Relaxed structures from a DFT study of interstitial Ru at the Lomer edge dislocation in Si (Fd-3m)

They can include metastable forms and reference structures, such as a clean host or a free molecule. Learned potentials proposed many of the starting structures, and made any amorphous part.

The defect in the dipole's cell (RuSi560, charge -1, net moment 1 μB), relaxed in r2SCAN:
561
Lattice="19.118 -19.3038 -1.9265 19.1181 19.3038 1.9234 0 0 15.3992" pbc="T T T"
Si 19.265 -17.191 0.035
Si 17.409 -15.843 0.007
Si 21.261 -15.828 0.012
Si 15.894 -11.692 -0.003
Si 19.628 -11.743 -0.001
Si 23.472 -11.727 -0.001
Si 12.13 -11.572 -0.003
Si 25.446 -10.365 -0.002
Si 14.05 -10.304 -0.002
Si 17.78 -10.326 -0.002
Si 21.547 -10.347 -0.002
Si 8.272 -6.476 -0.001
Si 12.111 -6.477 -0.001
Si 15.818 -6.316 -0.001
Si 19.515 -6.199 -0.002
Si 23.371 -6.173 -0.002
Si 27.309 -6.046 -0.002
Si 31.201 -6.039 -0.003
Si 10.192 -5.241 -0.001
Si 6.491 -5.024 -0.001
Si 13.893 -5.027 -0.001
Si 17.566 -4.818 -0.002
Si 21.374 -4.808 -0.002
Si 25.251 -4.744 -0.002
Si 33.261 -4.748 -0.002
Si 29.235 -4.573 -0.002
Ru 34.122 -1.736 -0.002
Si 9.014 -1.246 -0.001
Si 11.392 -1.248 -0.001
Si 5.444 -0.762 0
Si 14.974 -0.762 -0.002
Si 31.858 -0.797 -0.001
Si 1.607 -0.704 0
Si 18.841 -0.706 -0.001
Si 22.712 -0.666 -0.002
Si 26.654 -0.551 -0.002
Si 36.237 -0.505 -0.002
Si 18.868 -18.569 1.931
Si 17.59 -14.488 1.927
Si 21.418 -14.473 1.937
Si 19.537 -13.106 1.928
Si 23.41 -13.121 1.93
Si 15.83 -13.003 1.923
Si 10.195 -9.021 1.923
Si 14.047 -9.018 1.923
Si 17.777 -8.99 1.923
Si 21.542 -8.958 1.924
Si 25.438 -8.936 1.925
Si 29.299 -8.924 1.928
Si 8.264 -7.753 1.924
Si 12.124 -7.753 1.923
Si 15.888 -7.628 1.924
Si 19.617 -7.565 1.924
Si 23.456 -7.571 1.924
Si 27.355 -7.487 1.927
Si 10.197 -3.995 1.924
Si 6.591 -3.723 1.925
Si 13.804 -3.726 1.925
Si 17.376 -3.461 1.923
Si 21.189 -3.438 1.923
Si 25.106 -3.349 1.924
Si 33.297 -3.289 1.857
Si 8.511 -2.479 1.924
Si 11.885 -2.481 1.926
Si 5.001 -2.094 1.924
Si 15.394 -2.097 1.924
Si 19.181 -2.052 1.924
Si 23.022 -2.022 1.924
Si 26.984 -1.909 1.928
Si 35.681 -1.882 1.851
Si 7.953 1.901 1.926
Si 12.451 1.9 1.924
Si 3.961 2.031 1.928
Si 16.449 2.027 1.924
Si 20.306 2.059 1.923
Si 24.106 2.098 1.922
Si 34.571 2.056 1.903
Si 31.033 2.439 1.913
Si 27.645 2.451 1.903
Si 10.2 3.118 1.925
Si 14.344 3.349 1.924
Si 6.06 3.35 1.926
Si 18.289 3.444 1.924
Si 22.119 3.463 1.923
Si 25.721 3.704 1.916
Si 32.96 3.68 1.915
Si 29.341 3.959 1.912
Si 8.258 7.489 1.924
Si 12.13 7.494 1.924
Si 16.033 7.583 1.924
Si 19.875 7.572 1.923
Si 23.613 7.622 1.922
Si 27.384 7.737 1.921
Si 10.19 8.935 1.924
Si 14.053 8.95 1.924
Si 17.952 8.97 1.924
Si 21.725 8.987 1.923
Si 25.461 9.004 1.922
Si 29.317 9 1.921
Si 23.677 12.998 1.923
Si 19.962 13.127 1.924
Si 16.081 13.177 1.924
Si 18.098 14.523 1.924
Si 21.926 14.496 1.924
Si 29.165 -3.151 1.959
Si 31.337 -1.975 1.962
Si 17.386 -15.852 3.845
Si 15.892 -11.689 3.848
Si 12.129 -11.575 3.844
Si 14.047 -10.303 3.848
Si 17.779 -10.325 3.849
Si 8.274 -6.479 3.85
Si 12.113 -6.478 3.849
Si 15.82 -6.316 3.849
Si 19.519 -6.198 3.849
Si 31.273 -6.006 3.837
Si 10.194 -5.242 3.849
Si 6.493 -5.026 3.849
Si 13.894 -5.027 3.85
Si 17.569 -4.818 3.848
Si 21.38 -4.807 3.849
Si 33.344 -4.682 3.806
Si 9.006 -1.245 3.849
Si 11.387 -1.245 3.849
Si 14.973 -0.763 3.849
Si 1.548 -0.701 3.849
Si 18.84 -0.707 3.849
Si 22.71 -0.665 3.849
Si 31.929 -0.576 3.823
Si 35.929 -0.639 3.835
Si 7.554 0.548 3.85
Si 12.84 0.548 3.849
Si 3.613 0.674 3.849
Si 16.779 0.672 3.849
Si 20.649 0.714 3.849
Si 34.083 0.745 3.828
Si 28.123 1.233 3.842
Si 14.218 4.749 3.849
Si 18.109 4.816 3.848
Si 21.926 4.82 3.848
Si 25.616 5.011 3.841
Si 33.029 4.999 3.835
Si 29.322 5.215 3.836
Si 12.157 6.046 3.849
Si 16.108 6.179 3.849
Si 19.975 6.203 3.848
Si 23.688 6.305 3.845
Si 27.402 6.457 3.842
Si 31.243 6.45 3.841
Si 21.72 10.326 3.847
Si 25.456 10.291 3.846
Si 14.047 10.39 3.846
Si 17.946 10.366 3.846
Si 23.614 11.682 3.847
Si 16.028 11.759 3.842
Si 19.876 11.753 3.846
Si 18.3 15.894 3.842
Si 22.13 15.854 3.848
Si 20.321 17.262 3.847
Si 19.214 -17.237 3.853
Si 21.226 -15.856 3.851
Si 19.627 -11.741 3.852
Si 23.473 -11.724 3.853
Si 25.447 -10.365 3.852
Si 21.547 -10.346 3.851
Si 23.38 -6.17 3.85
Si 27.321 -6.055 3.863
Si 25.266 -4.743 3.851
Si 29.264 -4.6 3.863
Si 5.419 -0.761 3.85
Si 26.646 -0.545 3.85
Si 24.52 0.767 3.851
Si 30.505 1.235 3.851
Si 10.199 4.58 3.85
Si 6.179 4.748 3.852
Si 8.236 6.043 3.851
Si 12.108 11.831 3.852
Si 18.854 -18.585 5.773
Si 17.574 -14.498 5.772
Si 21.402 -14.488 5.772
Si 19.527 -13.114 5.772
Si 23.399 -13.131 5.772
Si 15.825 -13.001 5.773
Si 10.196 -9.026 5.774
Si 14.046 -9.019 5.774
Si 17.777 -8.989 5.774
Si 21.545 -8.955 5.774
Si 25.441 -8.936 5.778
Si 29.313 -8.914 5.771
Si 8.266 -7.756 5.774
Si 12.124 -7.754 5.774
Si 15.887 -7.629 5.774
Si 19.619 -7.565 5.773
Si 23.46 -7.57 5.775
Si 27.359 -7.491 5.781
Si 10.194 -3.995 5.774
Si 6.585 -3.723 5.774
Si 13.803 -3.724 5.774
Si 17.382 -3.46 5.773
Si 21.205 -3.436 5.773
Si 25.15 -3.342 5.773
Si 33.468 -3.326 5.763
Si 29.299 -3.116 5.771
Si 8.506 -2.479 5.774
Si 11.883 -2.479 5.774
Si 4.99 -2.097 5.774
Si 15.397 -2.097 5.773
Si 19.19 -2.052 5.773
Si 23.045 -2.019 5.774
Si 35.576 -2.001 5.759
Si 27.046 -1.897 5.773
Si 31.56 -1.895 5.768
Si 7.945 1.899 5.775
Si 12.449 1.9 5.774
Si 3.945 2.026 5.775
Si 16.447 2.027 5.774
Si 20.302 2.06 5.773
Si 24.097 2.101 5.774
Si 34.514 2.078 5.758
Si 27.623 2.468 5.768
Si 31.002 2.471 5.772
Si 10.197 3.117 5.774
Si 6.05 3.347 5.775
Si 14.342 3.35 5.774
Si 18.286 3.445 5.774
Si 22.112 3.465 5.774
Si 25.703 3.717 5.771
Si 32.928 3.712 5.769
Si 29.312 3.984 5.77
Si 8.257 7.489 5.777
Si 12.131 7.495 5.774
Si 16.034 7.584 5.773
Si 19.875 7.573 5.772
Si 23.614 7.62 5.77
Si 27.384 7.735 5.768
Si 10.189 8.933 5.777
Si 14.054 8.952 5.772
Si 17.951 8.972 5.771
Si 21.725 8.987 5.771
Si 25.461 9.003 5.77
Si 29.316 8.999 5.77
Si 23.681 12.994 5.773
Si 19.972 13.122 5.77
Si 16.102 13.167 5.763
Si 18.109 14.515 5.763
Si 21.931 14.493 5.77
Si 19.213 -17.237 7.692
Si 17.385 -15.852 7.7
Si 21.226 -15.857 7.693
Si 15.892 -11.689 7.699
Si 19.626 -11.743 7.694
Si 23.471 -11.728 7.693
Si 12.129 -11.576 7.703
Si 25.444 -10.371 7.695
Si 14.047 -10.304 7.699
Si 17.779 -10.325 7.698
Si 21.547 -10.348 7.695
Si 8.275 -6.478 7.699
Si 12.113 -6.478 7.698
Si 15.821 -6.315 7.698
Si 19.523 -6.197 7.698
Si 23.387 -6.167 7.698
Si 27.341 -6.035 7.698
Si 31.274 -6.021 7.697
Si 10.194 -5.242 7.699
Si 6.493 -5.026 7.699
Si 13.895 -5.027 7.698
Si 17.571 -4.818 7.698
Si 21.385 -4.807 7.698
Si 25.278 -4.74 7.697
Si 33.338 -4.72 7.698
Si 29.302 -4.57 7.698
Si 9.004 -1.245 7.698
Si 11.385 -1.245 7.699
Si 5.414 -0.764 7.699
Si 14.973 -0.763 7.698
Si 1.542 -0.706 7.699
Si 18.842 -0.707 7.698
Si 22.714 -0.665 7.698
Si 35.909 -0.665 7.696
Si 31.957 -0.552 7.697
Si 26.657 -0.546 7.698
Si 7.549 0.547 7.699
Si 12.84 0.547 7.699
Si 3.607 0.67 7.699
Si 16.779 0.672 7.698
Si 20.651 0.715 7.698
Si 24.523 0.767 7.698
Si 34.095 0.76 7.696
Si 28.121 1.24 7.697
Si 30.504 1.24 7.697
Si 10.197 4.58 7.699
Si 6.174 4.745 7.699
Si 14.218 4.749 7.699
Si 18.107 4.817 7.698
Si 21.922 4.823 7.698
Si 25.608 5.018 7.697
Si 33.019 5.011 7.697
Si 29.311 5.229 7.697
Si 8.234 6.04 7.7
Si 12.157 6.046 7.699
Si 16.107 6.181 7.698
Si 19.972 6.206 7.698
Si 23.681 6.31 7.698
Si 27.392 6.466 7.697
Si 31.235 6.459 7.697
Si 21.723 10.323 7.697
Si 25.459 10.286 7.698
Si 14.055 10.388 7.697
Si 17.949 10.366 7.695
Si 23.617 11.678 7.697
Si 12.131 11.843 7.692
Si 16.031 11.759 7.691
Si 19.88 11.751 7.695
Si 22.119 15.848 7.697
Si 18.29 15.877 7.694
Si 20.31 17.256 7.695
Si 18.868 -18.569 9.615
Si 17.589 -14.488 9.618
Si 21.417 -14.474 9.608
Si 19.537 -13.107 9.618
Si 23.409 -13.123 9.615
Si 15.829 -13.003 9.623
Si 10.195 -9.022 9.625
Si 14.047 -9.018 9.623
Si 17.778 -8.99 9.623
Si 21.544 -8.959 9.62
Si 25.439 -8.939 9.616
Si 29.312 -8.915 9.623
Si 8.264 -7.753 9.624
Si 12.125 -7.753 9.624
Si 15.889 -7.629 9.623
Si 19.619 -7.566 9.622
Si 23.459 -7.573 9.62
Si 27.358 -7.493 9.613
Si 10.194 -3.994 9.623
Si 6.585 -3.723 9.623
Si 13.803 -3.724 9.623
Si 17.382 -3.46 9.622
Si 21.206 -3.436 9.622
Si 25.15 -3.342 9.622
Si 33.468 -3.326 9.632
Si 29.299 -3.116 9.624
Si 8.506 -2.479 9.623
Si 11.883 -2.479 9.623
Si 4.99 -2.097 9.624
Si 15.397 -2.098 9.623
Si 19.19 -2.052 9.623
Si 23.045 -2.019 9.622
Si 35.576 -2.001 9.634
Si 27.046 -1.897 9.622
Si 31.56 -1.895 9.627
Si 7.945 1.899 9.623
Si 12.449 1.9 9.623
Si 3.945 2.025 9.623
Si 16.447 2.027 9.623
Si 20.302 2.06 9.623
Si 24.097 2.101 9.622
Si 34.514 2.079 9.634
Si 27.623 2.469 9.626
Si 31.002 2.471 9.623
Si 10.197 3.117 9.623
Si 6.049 3.346 9.622
Si 14.342 3.35 9.623
Si 18.286 3.445 9.623
Si 22.112 3.466 9.623
Si 25.702 3.717 9.624
Si 32.928 3.712 9.624
Si 29.312 3.984 9.624
Si 8.261 7.491 9.622
Si 12.133 7.496 9.623
Si 16.035 7.585 9.624
Si 19.874 7.575 9.624
Si 23.614 7.62 9.625
Si 27.384 7.735 9.627
Si 10.197 8.939 9.623
Si 14.056 8.952 9.624
Si 17.951 8.976 9.624
Si 21.725 8.987 9.624
Si 25.461 9.003 9.625
Si 29.317 8.998 9.624
Si 23.681 12.993 9.622
Si 19.974 13.117 9.623
Si 16.108 13.152 9.624
Si 18.113 14.51 9.623
Si 21.93 14.491 9.623
Si 19.266 -17.191 11.509
Si 17.409 -15.843 11.538
Si 21.261 -15.828 11.532
Si 15.893 -11.692 11.549
Si 19.628 -11.744 11.546
Si 23.471 -11.728 11.544
Si 25.446 -10.367 11.544
Si 14.05 -10.304 11.548
Si 17.78 -10.326 11.547
Si 21.547 -10.348 11.546
Si 8.274 -6.477 11.549
Si 12.113 -6.477 11.548
Si 15.821 -6.316 11.547
Si 19.52 -6.198 11.546
Si 23.38 -6.171 11.544
Si 27.32 -6.056 11.532
Si 10.194 -5.241 11.548
Si 6.493 -5.025 11.549
Si 13.895 -5.027 11.547
Si 17.569 -4.818 11.547
Si 21.38 -4.808 11.547
Si 25.266 -4.744 11.544
Si 29.264 -4.601 11.532
Si 9.006 -1.245 11.548
Si 11.387 -1.245 11.548
Si 5.419 -0.761 11.548
Si 14.973 -0.763 11.547
Si 1.548 -0.7 11.549
Si 18.84 -0.707 11.547
Si 22.71 -0.665 11.546
Si 26.646 -0.545 11.545
Si 7.553 0.548 11.548
Si 12.84 0.548 11.548
Si 3.613 0.674 11.549
Si 16.779 0.672 11.547
Si 20.649 0.715 11.547
Si 24.52 0.767 11.545
Si 30.505 1.235 11.544
Si 10.2 4.58 11.547
Si 6.179 4.747 11.545
Si 14.219 4.749 11.549
Si 18.109 4.817 11.549
Si 21.926 4.822 11.549
Si 8.237 6.041 11.545
Si 12.159 6.046 11.548
Si 16.109 6.18 11.549
Si 19.974 6.205 11.549
Si 21.721 10.325 11.549
Si 25.457 10.29 11.549
Si 23.615 11.681 11.548
Si 22.119 15.848 11.548
Si 20.31 17.256 11.55
Si 12.13 -11.572 11.55
Si 31.272 -6.007 11.557
Si 33.344 -4.683 11.588
Si 31.93 -0.575 11.572
Si 35.929 -0.638 11.557
Si 34.083 0.746 11.565
Si 28.123 1.233 11.552
Si 25.615 5.011 11.555
Si 33.029 4.998 11.559
Si 29.321 5.215 11.559
Si 23.687 6.305 11.551
Si 31.243 6.45 11.553
Si 27.402 6.457 11.553
Si 14.054 10.388 11.551
Si 17.948 10.366 11.552
Si 12.13 11.842 11.555
Si 16.031 11.759 11.557
Si 19.878 11.753 11.552
Si 18.29 15.877 11.553
Si 29.168 -3.152 13.436
Si 31.341 -1.974 13.434
Si 19.034 -18.462 13.471
Si 17.59 -14.495 13.472
Si 21.414 -14.478 13.472
Si 19.535 -13.109 13.472
Si 23.408 -13.124 13.472
Si 15.83 -13.008 13.473
Si 10.195 -9.021 13.473
Si 14.047 -9.018 13.473
Si 17.777 -8.99 13.472
Si 21.542 -8.959 13.471
Si 25.437 -8.936 13.47
Si 29.299 -8.924 13.466
Si 8.264 -7.753 13.474
Si 12.125 -7.753 13.473
Si 15.888 -7.629 13.473
Si 19.618 -7.566 13.472
Si 23.456 -7.572 13.47
Si 27.355 -7.487 13.468
Si 10.197 -3.995 13.473
Si 6.591 -3.723 13.473
Si 13.804 -3.725 13.472
Si 17.377 -3.461 13.472
Si 21.189 -3.438 13.472
Si 25.107 -3.349 13.47
Si 33.299 -3.291 13.537
Si 8.511 -2.478 13.473
Si 11.885 -2.48 13.472
Si 5.001 -2.093 13.475
Si 15.395 -2.097 13.472
Si 19.181 -2.052 13.472
Si 23.023 -2.022 13.471
Si 26.985 -1.909 13.467
Si 35.679 -1.882 13.541
Si 7.953 1.9 13.472
Si 12.451 1.9 13.473
Si 3.962 2.031 13.47
Si 16.449 2.027 13.473
Si 20.306 2.059 13.473
Si 24.105 2.098 13.474
Si 34.571 2.056 13.49
Si 31.033 2.439 13.482
Si 27.645 2.451 13.491
Si 10.201 3.118 13.472
Si 14.344 3.35 13.473
Si 6.06 3.35 13.471
Si 18.289 3.444 13.473
Si 22.119 3.463 13.473
Si 25.721 3.704 13.479
Si 32.96 3.68 13.479
Si 29.341 3.959 13.482
Si 8.257 7.487 13.47
Si 12.131 7.495 13.473
Si 16.033 7.584 13.475
Si 19.874 7.573 13.474
Si 23.613 7.622 13.474
Si 27.383 7.737 13.475
Si 10.189 8.932 13.47
Si 14.054 8.952 13.476
Si 17.951 8.972 13.476
Si 21.724 8.988 13.474
Si 25.46 9.004 13.474
Si 29.317 9 13.473
Si 23.68 12.995 13.473
Si 19.971 13.123 13.477
Si 16.102 13.167 13.485
Si 18.109 14.517 13.485
Si 21.931 14.494 13.476
Si 12.842 0.548 15.398
Si 7.568 0.55 15.399
Si 3.648 0.678 15.399
Si 16.78 0.672 15.398
Si 20.651 0.714 15.397
Si 34.204 0.711 15.396
Si 24.527 0.762 15.398
Si 28.18 1.193 15.397
Si 30.603 1.162 15.397
Si 10.199 4.579 15.398
Si 6.179 4.747 15.398
Si 14.219 4.748 15.399
Si 18.11 4.815 15.398
Si 21.927 4.82 15.398
Si 25.613 5.014 15.397
Si 33.027 4.996 15.397
Si 29.323 5.22 15.397
Si 8.236 6.042 15.398
Si 12.157 6.046 15.398
Si 16.108 6.179 15.399
Si 19.975 6.203 15.398
Si 23.686 6.306 15.397
Si 27.401 6.458 15.397
Si 31.245 6.452 15.396
Si 21.72 10.327 15.399
Si 25.456 10.291 15.398
Si 14.047 10.39 15.401
Si 17.946 10.367 15.401
Si 23.613 11.682 15.398
Si 12.108 11.831 15.395
Si 16.027 11.76 15.406
Si 19.876 11.753 15.401
Si 18.3 15.896 15.406
Si 22.129 15.854 15.399
Si 20.322 17.263 15.399
